Relaxed structures from a DFT study of the N vacancy at the threading screw (c-type) dislocation in AlN (P63mc)

They can include metastable forms and reference structures, such as a clean host or a free molecule. Learned potentials proposed many of the starting structures, and made any amorphous part.

The defect in the dipole's cell (Al336N335, charge +1), relaxed in r2SCAN:
671
Lattice="17.0646 -18.8737 2.4891 20.2065 18.8737 -2.4891 0 0 9.9566" pbc="T T T"
N 26.643 11.681 -1.417
N 17.377 11.673 -1.331
N 15.852 14.327 -1.324
N 20.459 11.691 -1.204
N 23.553 11.691 -1.234
N 18.913 14.403 -1.091
Al 14.23 9.883 -1.025
N 22.009 14.401 -1.042
Al 26.67 9.88 -0.874
Al 15.802 7.22 -0.828
Al 25.117 7.186 -0.75
Al 17.352 9.881 -0.767
Al 15.799 12.535 -0.826
N 20.463 17.106 -0.777
Al 18.901 7.189 -0.652
Al 20.455 9.884 -0.655
Al 23.562 9.884 -0.692
Al 25.12 12.577 -0.673
Al 17.348 4.503 -0.562
Al 22.009 7.187 -0.627
Al 18.902 12.578 -0.619
Al 22.011 12.58 -0.571
Al 20.454 4.495 -0.475
Al 23.573 4.488 -0.532
Al 17.349 15.253 -0.488
Al 20.46 15.271 -0.376
Al 22.016 1.805 -0.235
N 34.398 1.83 -0.224
N 4.915 4.508 -0.105
N 31.237 1.881 0.037
Al 1.812 0.886 0.102
Al 4.904 0.883 0.095
N 7.981 4.615 0.096
Al 14.115 -0.921 0.194
Al 35.977 0.889 0.165
N 9.337 2.075 0.173
N 32.845 4.53 0.233
Al 26.573 -0.919 0.255
Al 7.944 0.927 0.25
Al 32.797 0.969 0.325
N 9.596 7.206 0.4
Al 15.766 -3.577 0.491
Al 25.069 -3.592 0.523
Al 6.456 3.596 0.482
N 11.15 9.888 0.543
N 11.065 -4.499 0.6
N 11.16 4.505 0.585
N 29.792 -4.495 0.685
Al 11.067 1.5 0.672
N 29.716 4.498 0.693
Al 12.664 -3.525 0.823
Al 29.717 -1.51 0.805
Al 7.977 6.347 0.807
N 12.709 7.205 0.757
Al 26.595 -6.349 0.899
Al 31.324 3.55 0.924
Al 9.45 3.772 0.881
N 28.188 7.188 0.881
N 14.255 9.9 0.877
Al 28.077 -3.76 0.963
N 12.875 1.963 1.034
N 26.632 9.875 1.026
N 7.978 -4.485 1.057
N 26.629 4.471 1.119
N 14.282 4.555 1.092
N 15.817 7.213 1.073
N 25.086 7.181 1.146
N 17.359 9.904 1.133
N 15.8 12.605 1.071
Al 11.13 -6.282 1.179
N 31.517 -1.951 1.17
N 9.564 -1.733 1.224
Al 11.117 6.303 1.165
N 18.901 7.185 1.249
N 20.449 9.896 1.246
N 23.542 9.893 1.209
N 25.089 12.594 1.229
Al 9.571 -8.987 1.321
Al 29.737 -6.309 1.271
N 4.902 -4.477 1.349
N 28.217 1.682 1.265
N 17.346 4.475 1.337
Al 29.779 6.284 1.288
N 21.995 7.184 1.275
Al 12.67 8.995 1.316
N 18.902 12.609 1.281
N 21.997 12.6 1.329
N 20.443 4.474 1.427
N 23.542 4.475 1.371
N 17.341 15.307 1.4
Al 9.565 -3.615 1.511
N 6.432 -1.775 1.531
N 25.061 1.778 1.538
Al 28.221 8.981 1.467
Al 14.217 11.685 1.468
N 20.446 15.3 1.522
Al 8.016 -6.299 1.552
Al 31.343 -3.695 1.644
N 15.769 1.749 1.573
Al 28.217 3.593 1.567
Al 12.705 3.682 1.555
Al 14.236 6.343 1.571
Al 26.665 6.29 1.633
Al 15.786 9.005 1.618
N 3.356 -1.771 1.677
N 34.438 -1.76 1.679
N 18.878 1.769 1.661
N 21.982 1.771 1.665
Al 25.106 8.979 1.716
Al 17.335 11.691 1.749
Al 26.652 11.65 1.666
Al 15.748 14.389 1.743
Al 17.334 6.296 1.808
Al 18.892 8.989 1.797
Al 22 8.987 1.832
Al 23.555 11.68 1.843
Al 6.471 -3.61 1.918
Al 15.772 3.607 1.909
Al 25.104 3.609 1.947
Al 20.444 6.292 1.906
Al 23.553 6.292 1.854
Al 20.445 11.685 1.873
N 17.299 -0.929 1.984
N 20.417 -0.923 1.97
N 23.511 -0.932 1.99
N 1.8 0.924 2.003
N 4.903 0.93 2.001
Al 18.881 14.38 1.989
Al 22.003 14.374 2.034
Al 3.362 -3.603 2.082
N 14.092 -0.975 2.114
N 26.518 -0.924 2.109
N 7.949 0.942 2.116
N 35.954 0.928 2.06
Al 18.882 3.601 2.067
Al 21.993 3.601 2.078
Al 7.886 -0.885 2.225
Al 10.671 -0.712 2.205
Al 14.136 0.947 2.183
Al 26.511 0.902 2.236
N 32.764 0.971 2.23
N 18.871 -14.373 2.339
N 18.868 -3.609 2.254
N 21.98 -3.612 2.271
Al 4.9 -0.911 2.342
Al 32.829 -0.937 2.277
Al 29.291 0.676 2.32
Al 17.313 0.911 2.329
Al 23.518 0.91 2.335
Al 20.447 17.063 2.288
N 15.754 -14.364 2.438
N 20.427 -6.294 2.437
N 15.75 -3.616 2.386
N 25.086 -3.62 2.427
Al 1.812 -0.909 2.389
Al 35.981 -0.909 2.411
Al 20.424 0.911 2.357
N 10.98 1.005 2.437
N 6.473 3.622 2.388
N 17.318 -11.682 2.52
N 20.427 -11.678 2.487
N 18.874 -8.987 2.52
N 17.317 -6.296 2.49
N 23.539 -6.303 2.535
N 23.522 -11.647 2.605
N 15.767 -8.996 2.634
N 21.979 -8.978 2.553
N 29.581 -1.069 2.63
N 14.206 -11.666 2.7
N 25.096 -8.996 2.735
N 14.206 -6.336 2.69
N 12.634 -3.679 2.728
Al 15.737 -1.766 2.723
Al 18.861 -1.78 2.658
Al 21.96 -1.781 2.671
Al 3.358 1.783 2.683
N 9.553 3.7 2.74
N 8.023 6.327 2.707
N 26.638 -6.324 2.798
N 28.157 -3.674 2.842
Al 25.014 -1.782 2.787
Al 6.438 1.786 2.777
Al 34.404 1.777 2.82
N 31.29 3.679 2.828
Al 17.325 -15.288 2.889
Al 20.425 -15.293 2.862
N 12.641 -8.988 2.889
Al 20.419 -4.478 2.909
Al 18.878 -12.593 3.038
N 11.076 -11.675 3.002
Al 17.323 -4.476 2.964
Al 23.513 -4.487 2.995
Al 9.493 1.854 3.045
Al 4.909 4.486 2.971
Al 14.224 -15.273 3.068
Al 15.778 -12.584 3.144
Al 21.97 -12.587 3.082
Al 17.333 -9.892 3.148
Al 20.424 -9.886 3.109
Al 18.877 -7.182 3.07
Al 21.967 -7.179 3.097
N 11.081 -6.301 3.08
Al 27.967 -1.828 3.087
N 11.158 6.281 3.065
Al 23.509 -9.873 3.224
N 9.531 -8.989 3.219
Al 15.788 -7.199 3.194
N 29.763 -6.289 3.166
Al 14.239 -4.535 3.174
Al 7.977 4.523 3.227
N 29.736 6.3 3.189
N 12.707 8.977 3.216
Al 14.231 -9.88 3.33
Al 25.056 -7.204 3.28
Al 26.575 -4.525 3.288
Al 12.723 -1.957 3.315
Al 32.895 4.543 3.268
Al 12.676 -12.567 3.391
N 9.421 -3.722 3.381
Al 31.372 1.959 3.411
N 28.077 3.709 3.441
N 28.19 8.988 3.367
N 14.255 11.683 3.367
Al 26.627 -9.882 3.474
Al 12.677 -7.197 3.478
N 7.954 -6.329 3.453
N 31.277 -3.561 3.52
N 12.671 3.527 3.452
N 14.25 6.277 3.466
N 26.61 6.324 3.535
Al 9.563 7.19 3.472
N 15.807 8.983 3.516
Al 11.121 -9.89 3.627
Al 28.172 -7.199 3.586
N 25.08 8.992 3.616
Al 11.116 9.878 3.625
N 17.351 11.699 3.645
N 26.634 11.669 3.567
N 15.782 14.428 3.624
Al 11.098 -4.511 3.666
Al 11.075 4.498 3.683
N 17.348 6.272 3.706
N 18.901 8.984 3.697
N 21.994 8.985 3.733
N 23.546 11.697 3.744
Al 9.565 -7.207 3.838
Al 29.681 -4.514 3.752
N 6.426 -3.576 3.828
N 10.961 -1.369 3.8
N 15.787 3.565 3.799
Al 29.744 4.512 3.753
N 20.443 6.276 3.806
N 23.534 6.277 3.757
Al 12.663 7.19 3.846
N 20.449 11.697 3.775
N 29.613 1.356 3.894
N 25.071 3.574 3.859
N 18.892 14.41 3.892
N 22.007 14.402 3.936
N 3.337 -3.574 3.982
N 18.886 3.574 3.965
N 21.982 3.573 3.978
Al 28.215 7.203 3.951
Al 14.225 9.884 3.954
N 7.902 -0.866 4.072
N 14.126 0.868 4.097
N 26.539 0.881 4.086
Al 14.199 4.488 4.145
Al 15.777 7.192 4.149
Al 26.661 9.876 4.109
Al 15.772 12.596 4.127
Al 7.967 -4.594 4.173
Al 9.286 -2.054 4.205
Al 31.045 -1.756 4.176
N 4.88 -0.877 4.241
N 32.743 -0.894 4.202
N 17.309 0.878 4.222
N 23.511 0.874 4.237
Al 26.611 4.585 4.228
Al 25.091 7.214 4.23
Al 17.335 9.89 4.205
N 20.486 17.099 4.189
N 1.791 -0.88 4.287
N 35.941 -0.882 4.303
N 20.423 0.881 4.256
Al 12.459 1.765 4.251
Al 27.929 2.05 4.268
Al 18.884 7.191 4.323
Al 20.444 9.888 4.323
Al 23.552 9.894 4.287
Al 25.117 12.58 4.305
Al 4.901 -4.505 4.428
Al 17.314 4.495 4.412
Al 21.994 7.193 4.353
Al 18.891 12.583 4.358
Al 22.006 12.582 4.408
Al 20.432 4.498 4.503
Al 23.538 4.502 4.451
Al 17.324 15.271 4.475
N 15.803 -1.822 4.619
N 18.889 -1.81 4.557
N 21.993 -1.81 4.573
N 3.379 1.809 4.583
Al 15.707 1.804 4.593
Al 20.46 15.268 4.597
Al 6.434 -1.809 4.668
N 25.085 -1.825 4.691
Al 34.338 -1.804 4.675
N 6.517 1.809 4.678
Al 18.86 1.809 4.731
Al 21.972 1.809 4.747
Al 25.055 1.81 4.682
N 34.438 1.814 4.716
N 17.314 -15.261 4.788
N 20.427 -15.262 4.762
N 20.437 -4.498 4.809
Al 3.35 -1.81 4.76
N 18.877 -12.577 4.938
N 17.329 -4.505 4.863
N 23.552 -4.509 4.898
N 9.699 1.858 4.902
N 4.939 4.499 4.873
N 14.199 -15.255 4.963
N 15.762 -12.572 5.044
N 21.985 -12.57 4.983
N 17.328 -9.894 5.047
N 20.433 -9.883 5.01
N 18.882 -7.193 4.97
N 21.99 -7.189 4.998
N 23.539 -9.876 5.123
N 15.787 -7.224 5.092
N 14.265 -4.613 5.07
N 12.911 -2.073 5.148
Al 26.713 -0.961 5.103
Al 17.344 -0.88 5.057
Al 20.434 -0.881 5.051
Al 23.53 -0.875 5.092
Al 1.824 0.885 5.079
Al 4.938 0.881 5.084
Al 35.997 0.884 5.126
N 8.058 4.516 5.118
Al 17.32 -17.088 5.197
N 14.21 -9.873 5.228
N 25.098 -7.207 5.178
N 26.655 -4.527 5.186
Al 14.305 -0.925 5.221
Al 8.13 0.922 5.18
N 32.911 4.617 5.163
N 12.653 -12.534 5.281
Al 18.884 -3.576 5.334
Al 21.981 -3.579 5.348
Al 32.939 0.901 5.314
N 31.553 2.062 5.254
Al 18.878 -14.392 5.417
N 26.663 -9.89 5.373
N 12.647 -7.203 5.38
N 9.611 7.196 5.37
Al 15.779 -14.387 5.517
N 11.09 -9.886 5.527
N 28.218 -7.209 5.486
Al 20.429 -6.276 5.516
Al 15.789 -3.593 5.452
Al 25.064 -3.583 5.515
Al 6.48 3.58 5.477
N 11.156 9.886 5.524
Al 17.335 -11.692 5.598
Al 20.427 -11.687 5.565
Al 18.882 -8.984 5.598
Al 21.972 -8.978 5.634
Al 17.338 -6.283 5.565
Al 23.524 -6.285 5.619
N 11.086 -4.501 5.565
N 29.748 -4.532 5.642
N 11.18 4.502 5.576
Al 23.512 -11.672 5.693
Al 15.796 -8.998 5.715
N 9.536 -7.2 5.739
Al 11.183 -1.497 5.65
N 29.73 4.494 5.656
N 12.706 7.192 5.743
Al 14.237 -11.667 5.773
Al 25.073 -8.995 5.815
Al 14.266 -6.345 5.784
Al 29.823 1.51 5.755
Al 9.581 3.528 5.803
Al 8.018 6.293 5.778
Al 26.617 -6.321 5.873
Al 12.797 -3.77 5.857
N 28.186 7.204 5.852
N 14.26 9.885 5.853
Al 12.677 -8.991 5.967
Al 28.147 -3.683 5.957
N 9.374 -1.959 6.017
N 30.821 -1.78 6.047
Al 31.448 3.775 5.95
N 14.269 4.487 6.028
N 15.811 7.19 6.045
N 26.643 9.898 6.008
N 15.838 12.559 6.029
Al 11.123 -11.676 6.087
Al 11.128 -6.3 6.145
N 7.965 -4.551 6.077
N 28.015 1.952 6.079
N 26.612 4.544 6.135
N 25.08 7.206 6.131
N 17.366 9.882 6.105
N 12.684 1.737 6.193
Al 11.115 6.283 6.155
N 18.904 7.179 6.225
N 20.454 9.892 6.224
N 23.544 9.902 6.188
N 25.103 12.606 6.204
Al 9.572 -8.991 6.296
Al 29.723 -6.312 6.26
N 4.9 -4.471 6.328
N 17.347 4.477 6.315
Al 29.777 6.302 6.253
N 21.998 7.182 6.254
Al 12.674 8.984 6.294
N 18.914 12.599 6.259
N 22.006 12.602 6.308
N 20.449 4.471 6.405
N 23.548 4.466 6.351
Al 28.227 8.995 6.446
Al 14.24 11.666 6.44
N 17.382 15.311 6.385
Al 9.543 -3.678 6.538
Al 31.227 -3.567 6.516
N 15.818 1.776 6.497
Al 12.682 3.617 6.483
Al 14.231 6.298 6.525
N 20.471 15.302 6.497
Al 8.01 -6.34 6.555
N 34.455 -1.754 6.593
N 6.481 -1.746 6.564
N 25.121 1.731 6.578
N 18.899 1.77 6.633
N 22.007 1.763 6.649
Al 28.185 3.678 6.612
Al 26.657 6.336 6.635
Al 15.788 8.986 6.591
Al 26.677 11.685 6.644
N 3.374 -1.768 6.66
Al 25.11 9 6.699
Al 17.358 11.658 6.725
Al 15.841 14.294 6.727
Al 17.337 6.294 6.786
Al 23.558 6.29 6.833
Al 18.899 8.98 6.774
Al 22.006 8.987 6.81
Al 23.567 11.688 6.822
Al 6.476 -3.605 6.897
Al 15.779 3.61 6.886
Al 25.118 3.596 6.929
Al 20.448 6.289 6.884
Al 20.459 11.68 6.852
N 26.876 -1.032 7.037
N 17.348 -0.929 6.963
N 20.455 -0.925 6.952
N 23.589 -0.937 6.987
N 1.824 0.924 6.98
N 4.946 0.931 6.979
N 35.988 0.931 7.037
Al 18.89 3.601 7.042
Al 18.918 14.368 6.965
Al 22.024 14.375 7.013
N 17.327 -17.063 7.097
Al 3.366 -3.601 7.063
N 14.302 -0.938 7.086
N 8.154 0.978 7.101
Al 22.002 3.596 7.06
N 18.887 -3.61 7.234
N 22.002 -3.614 7.247
Al 8.116 -0.945 7.17
Al 11.575 0.721 7.177
Al 14.363 0.889 7.194
Al 26.757 0.915 7.158
N 32.942 0.984 7.203
N 18.883 -14.375 7.318
Al 4.939 -0.909 7.324
Al 30.335 -0.64 7.328
Al 17.353 0.912 7.303
Al 20.448 0.91 7.338
Al 23.564 0.906 7.328
Al 20.501 17.062 7.281
N 15.771 -14.364 7.416
N 20.437 -6.296 7.416
N 15.774 -3.619 7.358
N 25.124 -3.628 7.408
N 11.272 -0.996 7.411
Al 1.837 -0.909 7.367
Al 36.053 -0.908 7.375
N 6.494 3.618 7.372
N 17.328 -11.681 7.497
N 20.438 -11.682 7.466
N 18.881 -8.988 7.499
N 21.99 -8.986 7.533
N 17.328 -6.299 7.466
N 23.551 -6.301 7.518
Al 33.242 -0.746 7.472
N 23.547 -11.677 7.589
N 15.777 -8.987 7.614
Al 18.895 -1.78 7.64
Al 22.005 -1.784 7.649
N 29.901 1.06 7.554
N 14.226 -11.639 7.672
N 25.104 -9.002 7.712
N 14.223 -6.323 7.684
N 12.693 -3.695 7.716
Al 15.812 -1.783 7.745
Al 25.159 -1.778 7.713
Al 3.384 1.784 7.657
Al 6.509 1.768 7.712
N 9.61 3.682 7.708
N 8.037 6.337 7.67
Al 20.439 -15.295 7.839
N 26.658 -6.333 7.763
N 28.237 -3.689 7.819
Al 34.488 1.839 7.839
N 31.349 3.727 7.812
Al 17.336 -15.29 7.866
N 12.645 -8.98 7.867
Al 17.339 -4.481 7.939
Al 20.436 -4.478 7.887
Al 14.236 -15.27 8.018
Al 18.885 -12.594 8.017
N 11.088 -11.664 7.99
Al 18.884 -7.183 8.048
N 11.087 -6.276 8.046
Al 23.535 -4.481 7.979
Al 12.754 -1.849 8.018
Al 4.921 4.479 7.952
Al 15.787 -12.579 8.118
Al 21.982 -12.596 8.064
Al 17.339 -9.89 8.127
Al 20.431 -9.89 8.088
Al 21.977 -7.183 8.076
N 11.162 6.302 8.056
Al 23.523 -9.89 8.201
N 9.537 -8.97 8.198
Al 15.8 -7.194 8.181
N 29.785 -6.295 8.163
Al 14.269 -4.519 8.202
Al 31.4 1.908 8.153
Al 8.005 4.536 8.156
N 29.739 6.284 8.154
N 12.711 8.988 8.194
Al 14.241 -9.864 8.31
Al 25.069 -7.208 8.254
Al 26.611 -4.541 8.255
Al 9.522 1.959 8.296
Al 32.926 4.549 8.299
N 28.194 8.979 8.346
N 14.268 11.676 8.341
Al 12.713 -12.519 8.374
N 7.995 -6.271 8.45
N 31.45 -3.669 8.414
N 9.576 -3.521 8.435
Al 28.232 -1.943 8.355
N 12.825 3.726 8.353
N 14.291 6.331 8.426
Al 26.632 -9.892 8.452
Al 12.681 -7.187 8.452
N 28.227 3.519 8.508
N 26.65 6.268 8.531
Al 9.565 7.195 8.455
N 15.821 8.997 8.492
Al 11.124 -9.876 8.608
Al 28.186 -7.199 8.573
Al 11.147 4.511 8.642
N 25.095 8.977 8.597
Al 11.119 9.88 8.601
Al 11.172 -4.494 8.663
Al 29.796 -4.513 8.744
N 17.363 6.28 8.688
N 23.551 6.265 8.732
N 18.914 8.976 8.676
N 22.004 8.979 8.711
Al 9.583 -7.187 8.829
N 6.46 -3.561 8.788
N 11.285 1.376 8.775
N 15.821 3.578 8.796
N 25.11 3.553 8.82
Al 29.814 4.507 8.757
N 20.457 6.272 8.785
Al 12.679 7.204 8.813
N 29.97 -1.334 8.9
N 18.91 3.573 8.942
Al 28.23 7.191 8.94
N 3.361 -3.572 8.961
N 14.344 0.87 9.041
N 22.007 3.569 8.958
Al 8.05 -4.485 9.131
N 8.124 -0.863 9.085
N 26.763 0.823 9.078
Al 14.281 4.594 9.144
Al 9.793 -1.763 9.24
N 4.942 -0.875 9.216
N 33.029 -0.84 9.243
N 17.368 0.879 9.202
N 20.458 0.88 9.236
N 23.575 0.872 9.218
Al 28.441 1.732 9.243
Al 12.961 2.057 9.178
Al 26.692 4.481 9.192
Al 31.63 -2.034 9.306
N 1.831 -0.879 9.265
N 36.022 -0.875 9.271
Al 4.935 -4.493 9.403
N 18.867 -1.807 9.54
N 21.983 -1.814 9.544
Al 6.544 -1.802 9.583
N 15.727 -1.807 9.646
N 25.087 -1.828 9.608
N 3.356 1.812 9.556
N 6.443 1.825 9.608
Al 15.816 1.81 9.634
Al 25.176 1.792 9.59
N 20.439 -15.262 9.738
Al 3.396 -1.808 9.732
Al 18.903 1.809 9.717
N 17.326 -15.258 9.768
N 17.306 -4.495 9.841
N 20.428 -4.496 9.787
Al 34.512 -1.83 9.761
N 14.22 -15.227 9.924
N 18.879 -12.574 9.917
N 18.872 -7.187 9.949
N 23.543 -4.506 9.878
N 12.543 -1.854 9.876
N 15.769 -12.559 10.019
N 21.989 -12.576 9.963
N 17.323 -9.881 10.026
N 20.431 -9.882 9.988
N 21.983 -7.189 9.975
Al 17.31 -0.879 10.046
Al 20.426 -0.883 10.027
Al 23.527 -0.887 10.041
N 23.535 -9.881 10.097
N 15.763 -7.192 10.077
N 26.612 -4.607 10.14
N 14.186 -4.512 10.092
Al 17.348 -17.084 10.178
N 14.209 -9.865 10.208
N 25.085 -7.227 10.152
N 27.999 -2.055 10.2
N 12.669 -12.532 10.273
N 12.634 -7.192 10.35
Al 18.871 -3.575 10.311
Al 21.973 -3.578 10.327
Al 18.888 -14.389 10.395
N 26.663 -9.887 10.353
Al 15.794 -14.369 10.492
Al 20.43 -11.687 10.543
N 11.089 -9.883 10.505
N 28.219 -7.204 10.473
Al 17.328 -6.274 10.547
Al 20.424 -6.274 10.493
Al 17.338 -11.682 10.576
Al 18.88 -8.979 10.577
Al 21.971 -8.978 10.61
Al 23.521 -6.287 10.591
Al 23.517 -11.675 10.663
Al 15.787 -8.978 10.694
N 9.539 -7.192 10.726
Al 14.246 -11.657 10.76
Al 25.066 -9.004 10.792
Al 14.226 -6.29 10.756
Al 12.675 -8.979 10.945
Al 11.125 -11.675 11.06
N 17.311 -17.06 12.078
